Relaxed structures from a DFT study of an As vacancy near the interface of Al2O3 on cation-terminated In0.5Ga0.5As(001)

They can include metastable forms and reference structures, such as a clean host or a free molecule. Learned potentials proposed many of the starting structures, and made any amorphous part.

A periodic cell (Al58As47Ga28H2In28O98, charge -1), relaxed in r2SCAN:
261
Lattice="11.849 0 0 0 11.7451 0 0.4268 0.5867 31.418" pbc="T T T"
In 0.541 0.105 0.066
In 6.573 5.633 0.067
Ga 2.721 3.318 0.233
Ga 9.239 3.024 0.252
In 11.42 6.724 0.302
O 7.889 10.824 0.258
In 6.135 0.408 0.587
Ga 2.954 9.171 0.892
Ga 8.943 9.385 0.894
As 4.407 4.729 1.489
As 10.331 4.778 1.653
As 1.729 1.684 1.838
As 1.576 7.472 1.837
As 7.532 7.521 1.757
As 10.618 10.835 1.84
As 4.471 10.622 1.99
Ga 9.392 1.169 2.276
In 5.836 2.783 2.644
In 0.128 3.283 3.132
Ga 8.861 6.042 3.209
Ga 3.143 6.064 3.195
In 0.073 9.106 3.333
Ga 3.023 0.28 3.38
In 6.037 9.028 3.362
As 7.416 4.419 4.41
As 10.26 1.84 4.547
As 7.786 10.612 4.474
As 4.484 1.73 4.693
As 1.742 4.651 4.655
As 10.262 7.549 4.652
As 4.357 7.577 4.711
As 1.684 10.514 4.795
In 6.107 0.129 6.024
In 11.804 0.277 6.047
Ga 8.874 3.218 6.02
In 5.986 5.985 6.01
Ga 8.864 9.075 6.05
Ga 3.068 3.165 6.125
In 11.929 6.12 6.089
Ga 3.036 9.04 6.22
As 1.629 1.703 7.545
As 10.287 4.638 7.531
As 7.556 7.525 7.516
As 7.598 1.698 7.556
As 4.398 4.633 7.608
As 1.645 7.571 7.632
As 4.436 10.538 7.596
As 10.271 10.51 7.558
Ga 3.017 0.246 9.019
Ga 8.954 0.247 9.034
In 6.013 3.158 9.044
In 11.89 3.177 9.025
Ga 8.952 6.118 9.002
In 5.99 9.005 9.032
In 11.876 9.073 9.046
Ga 3.032 6.102 9.057
As 4.381 1.715 10.513
As 10.324 1.698 10.538
As 1.633 4.666 10.515
As 7.606 4.665 10.514
As 4.401 7.547 10.542
As 10.31 7.561 10.523
As 1.643 10.534 10.51
As 7.593 10.496 10.507
Ga 3.012 3.205 11.949
Ga 2.991 9.026 11.932
In 11.921 0.241 12.034
In 6.026 0.267 11.965
Ga 8.976 3.21 11.974
In 6.034 6.117 12.036
In 11.918 6.127 12.037
Ga 8.941 9.021 11.979
As 4.38 10.491 13.337
As 1.645 1.804 13.46
As 7.608 1.786 13.451
As 4.394 4.635 13.458
As 10.344 4.628 13.525
As 1.649 7.629 13.521
As 7.639 7.572 13.549
As 10.296 10.467 13.464
Ga 3.065 12.009 14.731
Ga 8.977 0.278 14.858
Ga 3.044 6.112 14.909
In 5.981 9.128 14.872
In 5.958 3.177 14.979
Ga 9.006 6.058 15.043
In 11.798 8.988 15.039
In 11.928 3.212 15.082
As 1.598 10.699 16.2
As 4.49 1.464 16.329
As 7.455 10.757 16.295
As 4.491 7.558 16.368
As 10.359 1.573 16.475
As 7.628 4.536 16.514
As 1.765 4.707 16.481
As 10.374 7.434 16.669
Ga 2.901 9.059 17.402
Ga 8.76 9.117 17.494
Ga 3.08 2.917 17.631
In 6.416 6.45 17.793
In 0.426 0.5 18.01
Ga 8.875 2.818 17.986
O 1.535 8.008 18.162
In 6.093 0.398 18.276
In 0.494 6.196 18.3
O 7.385 8.167 18.397
O 1.632 2.132 18.594
O 7.86 1.499 18.93
O 4.349 3.345 18.949
H 9.653 3.7 19.001
O 2.836 10.031 19.087
O 8.769 10.171 19.121
O 3.404 6.043 19.519
O 4.358 0.715 19.611
Al 1.379 8.996 19.595
O 5.749 10.259 19.682
O 0.755 4.639 19.77
Al 4.606 4.852 19.793
O 6.101 5.841 19.801
Al 7.244 9.305 19.765
O 11.532 9.356 19.849
O 11.679 11.784 19.948
Al 1.183 2.97 20.081
Al 10.214 10.655 20.131
Al 4.063 10.799 20.148
O 11.815 6.976 20.478
Al 4.41 2.261 20.587
Al 8.043 1.494 20.753
O 11.5 2.519 20.837
O 6.309 2.231 20.907
Al 3.138 6.831 21.006
O 2.298 8.336 20.958
O 9.606 0.507 21.12
O 2.633 2.948 21.102
O 7.234 8.225 21.208
Al 0.496 5.532 21.255
Al 11.04 8.357 21.35
O 4.786 4.046 21.385
Al 6.238 6.728 21.371
O 9.623 9.552 21.417
O 8.605 3.116 21.508
Al 11.463 0.855 21.629
O 3.222 10.638 21.804
Al 6.749 3.712 21.92
O 7.382 11.953 21.938
Al 10.333 3.303 21.96
O 2.161 5.678 21.996
O 4.591 6.951 21.996
O 4.346 1.214 22.186
O 10.997 4.929 22.244
O 1.285 0.945 22.396
O 6.971 5.46 22.378
Al 3.11 4.102 22.451
O 9.937 7.41 22.495
Al 8.534 8.574 22.515
O 0.374 9.065 22.534
Al 2.191 9.265 22.48
Al 6.025 1.109 22.637
Al 9.019 11.52 22.825
Al 2.909 12.125 22.832
O 10.905 11.456 23.024
O 11.046 2.355 23.278
O 6.562 2.722 23.371
Al 10.32 6.041 23.51
O 1.647 3.772 23.625
O 2.917 8.117 23.646
O 4.204 4.776 23.711
O 8.591 9.988 23.685
Al 1.075 2.084 23.801
Al 3.852 6.584 23.825
Al 11.84 10.239 23.828
O 7.646 7.713 23.852
O 8.886 1.189 23.972
Al 7.315 6.013 24.071
O 1.826 10.35 24.076
O 8.99 5.203 24.277
O 6.225 0.487 24.401
O 2.837 1.308 24.368
O 11.785 6.374 24.472
Al 7.38 1.812 24.618
Al 1.226 5.127 24.757
O 5.326 6.838 24.752
Al 10.348 1.724 24.938
Al 2.433 8.997 25.113
Al 8.208 8.967 25.125
O 12.128 1.478 25.246
O 11.045 9.572 25.245
Al 5.077 4.671 25.266
O 6.838 4.816 25.282
O 2.677 5.961 25.273
O 6.391 9.573 25.415
O 9.49 7.598 25.608
Al 11.424 7.786 25.738
O 10.275 3.4 25.825
Al 8.57 4.182 25.778
Al 3.743 1.478 25.895
Al 5.438 8.183 25.922
Al 6.123 11.256 25.887
O 4.67 3.047 25.979
O 7.873 2.546 26.083
O 1.273 8.329 26.227
O 3.762 8.767 26.228
O 9.79 0.533 26.312
O 1.079 4.324 26.336
O 4.61 11.817 26.544
O 8.619 9.755 26.716
Al 10.322 10.538 26.707
Al 0.794 1.067 26.846
O 4.584 5.378 26.93
O 12.157 11.184 27.036
O 2.445 1.508 27.131
Al 11.462 3.695 27.129
Al 2.661 5.123 27.053
O 11.157 6.598 27.099
Al 9.388 6.706 27.128
O 6.614 7.518 27.116
O 8.739 5.092 27.331
O 6.987 12.072 27.253
Al 8.498 1.307 27.414
Al 2.651 8.105 27.616
Al 4.905 3.683 27.764
O 11.606 2.086 27.877
O 1.95 6.474 28.007
Al 7.658 8.94 28.085
O 3.15 3.827 28.229
Al 5.656 6.353 28.158
O 10.843 9.501 28.217
O 4.217 7.572 28.423
Al 5.474 12.114 28.423
O 4.957 2.101 28.469
O 8.811 2.699 28.533
O 6.306 4.635 28.53
Al 12.137 6.247 28.497
O 8.878 7.562 28.523
O 6.06 9.765 28.482
Al 0.43 10.415 28.591
O 11.791 4.526 28.717
O 2.016 9.529 28.684
Al 3.136 1.953 28.77
Al 8.047 4.223 28.816
O 9.277 12.104 28.892
O 3.758 11.902 29.16
Al 10.674 1.377 29.25
Al 5.236 8.571 29.464
Al 10.005 8.576 29.504
O 8.443 9.626 29.59
O 11.46 7.269 29.7
O 11.848 11.76 29.689
O 6.239 7.127 29.775
Al 3.076 10.469 29.782
O 1.773 2.124 29.91
Al 8.09 11.292 29.917
O 6.533 12.137 29.933
Al 0.704 3.538 30.023
O 10.99 2.65 30.557
O 8.359 4.611 30.585
O 4.206 9.361 30.608
H 4.172 3.187 30.705
O 1.556 4.648 31.057
O 10.446 8.906 31.217
O 2.182 10.761 31.256

A periodic cell (Al58As47Ga28H2In28O98, net moment 1 μB), relaxed in r2SCAN:
261
Lattice="11.849 0 0 0 11.7451 0 0.4268 0.5867 31.418" pbc="T T T"
In 0.499 0.119 0.09
In 6.458 5.697 0.072
Ga 2.761 3.288 0.234
O 7.899 10.816 0.217
In 11.447 6.763 0.299
In 6.151 0.446 0.491
Ga 2.942 9.183 0.883
Ga 8.961 9.407 0.877
As 4.496 4.575 1.571
As 10.347 4.747 1.68
As 7.57 7.511 1.73
As 1.776 1.626 1.826
As 1.615 7.439 1.845
As 4.501 10.633 1.948
As 10.557 10.839 1.95
In 6.147 2.659 2.69
In 0.113 3.122 3.111
Ga 3.182 5.976 3.193
Ga 8.828 6.036 3.245
In 5.991 8.959 3.267
In 0.089 9.076 3.323
Ga 3.074 0.239 3.403
Ga 9.022 0.301 3.421
As 7.489 4.394 4.499
As 1.722 4.573 4.624
As 4.536 1.738 4.659
As 4.379 7.524 4.715
As 10.311 7.496 4.656
As 7.643 10.433 4.707
As 10.382 1.813 4.767
As 1.715 10.476 4.798
In 6.029 5.97 6.049
In 6.04 0.197 6.148
Ga 3.108 3.147 6.117
Ga 8.937 3.215 6.149
In 0.125 6.065 6.108
In 0.1 0.241 6.193
Ga 3.063 9.005 6.225
Ga 8.98 8.96 6.168
As 1.738 1.702 7.623
As 7.63 1.684 7.623
As 4.425 4.612 7.616
As 10.347 4.636 7.609
As 1.678 7.537 7.639
As 7.589 7.483 7.584
As 4.445 10.487 7.645
As 10.331 10.478 7.608
Ga 3.076 0.22 9.093
Ga 8.986 0.21 9.085
In 6.028 3.151 9.091
In 11.946 3.151 9.079
Ga 3.064 6.078 9.078
Ga 8.994 6.093 9.075
In 6.028 8.986 9.083
In 11.924 9.025 9.093
As 1.675 4.655 10.549
As 1.674 10.51 10.542
As 7.623 10.476 10.547
As 4.427 1.696 10.567
As 10.359 1.671 10.563
As 7.631 4.645 10.552
As 4.428 7.521 10.564
As 10.345 7.541 10.572
In 6.069 0.253 12.015
Ga 3.044 3.192 11.986
Ga 9.004 3.186 12.001
Ga 3.02 9.003 11.96
Ga 8.973 9.004 12.019
In 6.059 6.102 12.07
In 11.954 6.104 12.078
In 11.95 11.961 12.067
As 4.405 10.473 13.352
As 1.666 1.791 13.476
As 7.641 1.776 13.483
As 4.42 4.623 13.484
As 10.367 4.609 13.542
As 1.676 7.618 13.544
As 10.321 10.453 13.491
As 7.659 7.559 13.571
Ga 3.086 11.995 14.74
Ga 3.066 6.101 14.926
In 5.998 9.115 14.895
Ga 9.004 12.011 14.883
In 5.982 3.167 15.002
In 11.944 3.193 15.102
Ga 9.027 6.044 15.056
In 11.82 8.973 15.062
As 1.615 10.694 16.204
As 4.499 1.458 16.334
As 7.465 10.756 16.3
As 4.503 7.548 16.383
As 10.375 1.561 16.493
As 7.65 4.53 16.523
As 1.775 4.703 16.482
As 10.383 7.427 16.678
Ga 2.911 9.054 17.408
Ga 8.768 9.115 17.495
Ga 3.081 2.914 17.626
In 6.434 6.444 17.792
In 0.443 0.487 18.018
Ga 8.889 2.816 17.991
O 1.533 8.01 18.153
In 6.093 0.399 18.278
In 0.5 6.195 18.291
O 7.39 8.169 18.392
O 1.632 2.134 18.589
O 7.857 1.505 18.925
O 4.345 3.353 18.942
H 9.667 3.695 19.006
O 2.827 10.035 19.085
O 8.762 10.18 19.116
O 3.384 6.05 19.513
O 4.348 0.723 19.603
Al 1.364 8.999 19.585
O 5.741 10.269 19.667
O 0.747 4.647 19.761
Al 4.591 4.863 19.783
O 6.085 5.852 19.792
Al 7.236 9.315 19.752
O 11.515 9.361 19.831
O 11.678 11.786 19.954
Al 1.174 2.977 20.07
Al 10.206 10.667 20.122
Al 4.053 10.808 20.14
O 11.813 6.989 20.473
Al 4.398 2.271 20.574
Al 8.036 1.505 20.744
O 11.49 2.528 20.824
O 6.299 2.237 20.897
Al 3.123 6.844 20.997
O 2.283 8.347 20.952
O 9.599 0.521 21.112
O 2.622 2.959 21.091
Al 0.49 5.542 21.243
O 7.221 8.239 21.196
Al 11.028 8.369 21.337
O 4.776 4.056 21.375
Al 6.222 6.744 21.356
O 9.615 9.573 21.414
O 8.594 3.129 21.496
Al 11.451 0.868 21.623
O 3.212 10.649 21.797
Al 10.322 3.314 21.942
Al 6.734 3.724 21.904
O 7.371 11.961 21.924
O 2.151 5.691 21.993
O 4.577 6.967 21.988
O 4.333 1.23 22.173
O 10.991 4.938 22.23
O 1.272 0.954 22.386
Al 3.099 4.11 22.438
O 6.956 5.473 22.358
O 9.918 7.422 22.475
Al 8.518 8.588 22.499
O 0.356 9.082 22.526
Al 2.174 9.281 22.469
Al 6.013 1.126 22.612
Al 9.004 11.529 22.81
Al 2.898 12.139 22.815
O 10.886 11.477 23.03
O 11.034 2.362 23.262
O 6.55 2.737 23.358
Al 10.311 6.055 23.482
O 1.632 3.78 23.614
O 2.899 8.132 23.637
O 4.184 4.791 23.699
O 8.574 10 23.674
Al 1.065 2.092 23.79
Al 3.829 6.597 23.804
O 7.622 7.724 23.836
Al 11.824 10.257 23.819
O 8.861 1.201 23.962
Al 7.306 6.022 24.04
O 1.808 10.366 24.07
O 8.978 5.212 24.238
O 6.198 0.501 24.377
O 2.823 1.32 24.353
O 11.769 6.39 24.456
Al 7.355 1.821 24.607
Al 1.208 5.139 24.735
O 5.291 6.844 24.753
Al 10.337 1.719 24.907
Al 2.416 9.015 25.099
Al 8.188 8.98 25.105
O 12.115 1.481 25.236
O 11.038 9.596 25.248
Al 5.057 4.701 25.251
O 6.821 4.831 25.254
O 2.653 5.974 25.265
O 6.372 9.579 25.397
O 9.478 7.615 25.572
Al 8.559 4.188 25.715
Al 11.412 7.804 25.713
O 10.257 3.4 25.796
Al 3.728 1.489 25.875
Al 5.408 8.198 25.905
Al 6.1 11.264 25.852
O 4.643 3.068 25.965
O 7.849 2.565 26.075
O 1.257 8.345 26.216
O 3.739 8.797 26.223
O 9.776 0.544 26.293
O 1.052 4.343 26.321
O 4.593 11.825 26.529
O 8.602 9.756 26.706
Al 10.303 10.548 26.708
Al 0.773 1.08 26.839
O 4.545 5.389 26.926
Al 2.632 5.141 27.036
O 2.429 1.507 27.115
Al 11.437 3.708 27.098
O 11.136 6.624 27.082
Al 9.368 6.725 27.085
O 6.576 7.528 27.108
O 12.112 11.214 27.084
O 6.972 12.082 27.208
O 8.728 5.105 27.257
Al 8.479 1.311 27.378
Al 2.609 8.133 27.601
Al 4.863 3.684 27.742
O 11.598 2.114 27.877
O 1.921 6.492 28.001
Al 5.608 6.368 28.139
Al 7.63 8.935 28.059
O 3.106 3.83 28.224
O 10.817 9.504 28.238
O 4.937 2.097 28.444
O 4.174 7.595 28.407
O 6.036 9.784 28.45
Al 5.456 12.097 28.378
O 8.844 2.72 28.521
O 6.275 4.638 28.492
Al 12.109 6.266 28.476
O 8.85 7.555 28.491
Al 12.218 10.455 28.642
Al 3.13 1.924 28.75
Al 8.016 4.249 28.692
O 11.778 4.542 28.704
O 1.955 9.548 28.702
O 9.244 12.11 28.854
O 3.74 11.893 29.144
Al 10.595 1.446 29.224
Al 5.196 8.602 29.43
Al 9.967 8.557 29.495
O 8.412 9.6 29.58
O 11.386 7.207 29.722
O 11.754 11.81 29.749
O 6.185 7.15 29.758
Al 3.032 10.48 29.781
O 1.772 2.084 29.896
Al 0.79 3.541 29.945
Al 8.079 11.272 29.882
O 6.524 12.11 29.875
O 8.395 4.805 30.387
O 10.973 2.755 30.525
O 4.174 9.378 30.593
H 4.181 3.156 30.679
O 1.599 4.621 31.042
Ga 9.896 4.145 31.2
O 10.462 8.927 31.199
O 2.134 10.763 31.266

A periodic cell (Al58As47Ga28H2In28O98, charge +1), relaxed in r2SCAN:
261
Lattice="11.849 0 0 0 11.7451 0 0.4268 0.5867 31.418" pbc="T T T"
In 0.584 0.133 0.08
O 8.039 10.745 0.112
Ga 2.625 3.31 0.212
In 6.706 0.705 0.278
In 11.417 6.492 0.276
Ga 8.993 9.301 0.815
Ga 3.094 9.296 0.888
As 4.385 4.798 1.457
As 10.105 4.557 1.577
As 1.644 7.498 1.749
As 7.551 7.504 1.733
As 4.698 10.897 1.834
As 1.728 1.688 1.854
As 10.62 10.735 1.893
In 11.872 3.237 3.046
Ga 3.094 6.123 3.198
Ga 8.907 6.051 3.176
In 5.981 9.053 3.172
Ga 3.109 0.287 3.319
In 5.628 3.477 3.295
In 0.164 9.025 3.31
Ga 9.409 11.716 3.672
As 1.691 4.617 4.603
As 7.578 4.575 4.654
As 10.33 7.512 4.654
As 4.394 7.626 4.687
As 7.639 10.439 4.72
As 1.757 10.521 4.748
As 4.44 1.73 4.784
As 10.395 1.852 4.769
In 0.131 6.099 6.126
In 6.01 6.127 6.134
In 6.088 0.236 6.202
In 0.146 0.263 6.195
Ga 3.022 3.216 6.182
Ga 8.938 3.184 6.239
Ga 9.015 8.976 6.185
Ga 3.071 9.063 6.218
As 4.407 4.675 7.619
As 10.352 4.664 7.623
As 1.687 7.588 7.634
As 7.61 7.567 7.638
As 4.449 10.531 7.65
As 10.357 10.511 7.608
As 1.706 1.743 7.669
As 7.623 1.713 7.696
Ga 9.011 0.223 9.12
Ga 3.079 0.257 9.115
In 6 3.215 9.122
In 11.922 3.191 9.135
Ga 3.054 6.131 9.096
Ga 8.998 6.122 9.101
In 6.02 9.05 9.132
In 11.934 9.053 9.111
As 4.421 1.733 10.58
As 10.355 1.692 10.596
As 1.676 4.697 10.561
As 7.627 4.683 10.567
As 4.427 7.554 10.579
As 10.353 7.569 10.582
As 1.677 10.543 10.552
As 7.634 10.514 10.576
In 6.069 0.292 12.037
Ga 3.037 3.226 12.005
Ga 8.995 3.214 12.024
Ga 3.017 9.032 11.978
Ga 8.976 9.024 12.041
In 11.955 0.237 12.096
In 6.055 6.135 12.096
In 11.953 6.132 12.103
As 4.407 10.5 13.356
As 1.664 1.821 13.488
As 7.636 1.807 13.5
As 4.418 4.647 13.494
As 10.323 10.472 13.504
As 10.365 4.631 13.551
As 1.675 7.646 13.556
As 7.66 7.585 13.585
Ga 3.086 12.018 14.746
Ga 9.001 0.285 14.894
Ga 3.061 6.123 14.939
In 5.993 9.139 14.908
In 5.973 3.19 15.024
In 11.937 3.214 15.121
Ga 9.026 6.063 15.071
In 11.814 8.989 15.084
As 1.619 10.709 16.201
As 4.499 1.468 16.337
As 7.463 10.774 16.306
As 4.502 7.564 16.385
As 10.374 1.575 16.497
As 7.652 4.545 16.529
As 1.773 4.719 16.489
As 10.382 7.436 16.689
Ga 2.908 9.065 17.41
Ga 8.762 9.122 17.497
Ga 3.075 2.918 17.627
In 6.428 6.451 17.796
In 0.442 0.488 18.018
Ga 8.886 2.821 18.003
O 1.525 8.023 18.143
In 6.089 0.404 18.291
In 0.507 6.202 18.312
O 7.381 8.176 18.388
O 1.622 2.138 18.578
O 7.857 1.505 18.922
O 4.345 3.349 18.933
H 9.662 3.709 19.011
O 2.82 10.041 19.081
O 8.755 10.182 19.113
O 3.37 6.038 19.5
O 4.34 0.72 19.596
Al 1.359 9.006 19.582
O 5.737 10.271 19.664
O 0.737 4.637 19.761
Al 4.584 4.857 19.779
O 6.076 5.848 19.785
Al 7.231 9.315 19.756
O 11.506 9.353 19.824
O 11.678 11.777 19.946
Al 1.166 2.969 20.067
Al 10.201 10.661 20.118
Al 4.049 10.806 20.141
O 11.809 6.978 20.464
Al 4.394 2.265 20.572
Al 8.032 1.493 20.745
O 11.484 2.517 20.823
O 6.294 2.224 20.891
O 2.279 8.34 20.94
Al 3.112 6.833 20.986
O 9.596 0.509 21.104
O 2.618 2.946 21.08
Al 0.479 5.531 21.245
O 7.212 8.231 21.194
Al 11.022 8.36 21.329
O 4.77 4.044 21.367
Al 6.216 6.733 21.353
O 9.606 9.566 21.408
O 8.588 3.115 21.496
Al 11.449 0.855 21.618
O 3.21 10.637 21.794
Al 10.316 3.302 21.944
Al 6.731 3.709 21.903
O 7.365 11.943 21.917
O 2.143 5.679 21.987
O 4.567 6.946 21.974
O 4.326 1.218 22.169
O 10.98 4.927 22.229
O 1.27 0.941 22.381
Al 3.09 4.095 22.427
O 6.948 5.461 22.354
O 9.912 7.41 22.461
Al 8.513 8.575 22.494
O 0.355 9.068 22.516
Al 2.174 9.267 22.463
Al 6.006 1.105 22.609
Al 9.005 11.506 22.797
Al 2.895 12.125 22.814
O 10.888 11.461 23.019
O 11.029 2.348 23.262
O 6.543 2.715 23.353
Al 10.296 6.048 23.479
O 1.624 3.761 23.598
O 2.902 8.118 23.626
O 4.176 4.765 23.692
O 8.579 9.984 23.671
Al 1.054 2.077 23.781
Al 3.824 6.574 23.79
O 7.627 7.711 23.836
Al 11.825 10.241 23.81
O 8.86 1.176 23.945
Al 7.281 6.013 24.041
O 1.808 10.345 24.068
O 8.968 5.197 24.237
O 6.189 0.481 24.381
O 2.819 1.296 24.358
O 11.766 6.382 24.435
Al 7.357 1.793 24.593
Al 1.193 5.123 24.711
O 5.308 6.83 24.71
Al 10.327 1.688 24.902
Al 2.422 8.991 25.092
Al 8.199 8.964 25.099
O 12.111 1.455 25.227
Al 5.056 4.656 25.231
O 6.812 4.803 25.245
O 2.634 5.964 25.233
O 11.042 9.578 25.239
O 6.383 9.573 25.395
O 9.49 7.594 25.56
Al 8.551 4.16 25.7
Al 11.42 7.787 25.702
O 10.252 3.364 25.806
Al 3.725 1.468 25.875
Al 5.424 8.18 25.863
Al 6.106 11.252 25.867
O 4.643 3.04 25.967
O 7.856 2.538 26.053
O 1.264 8.335 26.224
O 3.753 8.757 26.21
O 9.768 0.521 26.286
O 1.049 4.314 26.298
O 4.605 11.826 26.557
O 8.613 9.72 26.709
Al 10.301 10.525 26.699
Al 0.782 1.038 26.816
O 4.521 5.387 26.879
Al 2.627 5.119 26.994
O 11.152 6.578 27.049
O 2.424 1.491 27.12
Al 11.453 3.649 27.087
Al 9.389 6.673 27.055
O 6.571 7.507 27.086
O 12.118 11.177 27.078
O 8.708 5.075 27.239
O 6.98 12.07 27.222
Al 8.472 1.323 27.391
Al 2.63 8.098 27.593
Al 4.846 3.69 27.728
O 11.592 2.045 27.875
O 1.937 6.458 27.978
Al 7.656 8.861 28.049
Al 5.577 6.372 28.114
O 3.097 3.822 28.198
O 10.846 9.442 28.215
Al 12.124 6.202 28.435
O 4.181 7.59 28.429
Al 5.469 12.15 28.39
O 4.931 2.129 28.487
O 6.21 4.674 28.479
O 8.876 7.482 28.476
O 6.105 9.758 28.474
O 8.593 2.699 28.584
Al 0.422 10.355 28.597
Al 3.102 1.963 28.749
Al 7.936 4.287 28.674
O 11.747 4.489 28.681
O 2.015 9.517 28.702
O 9.302 12.081 28.824
Al 10.738 1.249 29.24
O 3.742 11.922 29.159
Al 5.229 8.598 29.433
Al 10.021 8.47 29.474
O 8.472 9.52 29.559
O 6.209 7.146 29.741
O 11.451 7.17 29.68
Al 3.066 10.485 29.778
Al 8.108 11.184 29.786
O 11.871 11.678 29.763
O 1.731 2.149 29.922
O 6.598 12.112 29.858
Al 0.604 3.529 30.016
O 8.291 4.81 30.383
O 10.884 2.583 30.518
O 4.232 9.405 30.596
H 4.119 3.322 30.656
O 1.434 4.65 31.087
O 10.484 8.784 31.205
Ga 9.265 3.44 31.273
O 2.227 10.801 31.296
In 7.01 6.273 31.409
